Relaxed surfaces of Ba3V2O8 (R-3m)

Miller indices refer to the conventional cell with roughly a = 5.8 Å, c = 21.4 Å. A slab's termination, or an adsorbate's site, needn't be the most stable one. Unless it was free, the lattice is the bulk crystal's, which may come from another functional.

A (11-20) slab (12 Ba, 32 O and 8 V atoms), relaxed in r2SCAN:
52
Lattice="7.861 0 0 3.5969 9.0762 0 0 0 27.2814" pbc="T T F"
O 2.098 0.015 8.015
O 9.36 9.061 8.015
O 7.087 2.17 9.177
O 4.371 6.906 9.177
V 5.759 1.08 9.26
Ba 1.767 2.239 9.29
Ba 9.69 6.837 9.29
V 5.699 7.997 9.26
O 4.383 2.12 9.404
O 7.075 6.956 9.404
Ba 5.729 4.538 9.623
O 5.769 0.085 10.704
O 5.689 8.992 10.704
O 3.331 4.392 10.759
O 8.127 4.684 10.759
V 7.943 3.712 12.147
V 3.515 5.365 12.147
Ba 3.99 1.844 12.175
O 1.221 2.425 12.163
O 6.344 3.109 12.205
O 5.114 5.967 12.205
O 10.237 6.651 12.163
Ba 7.468 7.233 12.175
Ba 0 0 12.469
O 3.309 4.39 13.545
O 8.149 4.686 13.545
O 2.42 0.148 13.737
O 9.038 8.928 13.737
Ba 5.729 4.538 14.812
V 5.647 0.827 15.134
O 7.246 1.429 15.076
O 4.508 2.113 15.118
Ba 1.739 2.694 15.106
Ba 9.719 6.382 15.106
O 6.95 6.963 15.118
O 4.212 7.647 15.076
V 5.811 8.25 15.134
O 2.398 0.146 16.522
O 9.059 8.93 16.522
O 7.821 4.454 16.577
O 3.637 4.623 16.577
Ba 0 0 17.658
O 1.346 2.418 17.878
O 10.112 6.658 17.878
Ba 3.962 2.299 17.991
V 7.831 3.459 18.022
V 3.627 5.618 18.022
Ba 7.496 6.777 17.991
O 6.503 2.368 18.104
O 4.955 6.708 18.104
O 3.631 4.523 19.266
O 7.827 4.554 19.266
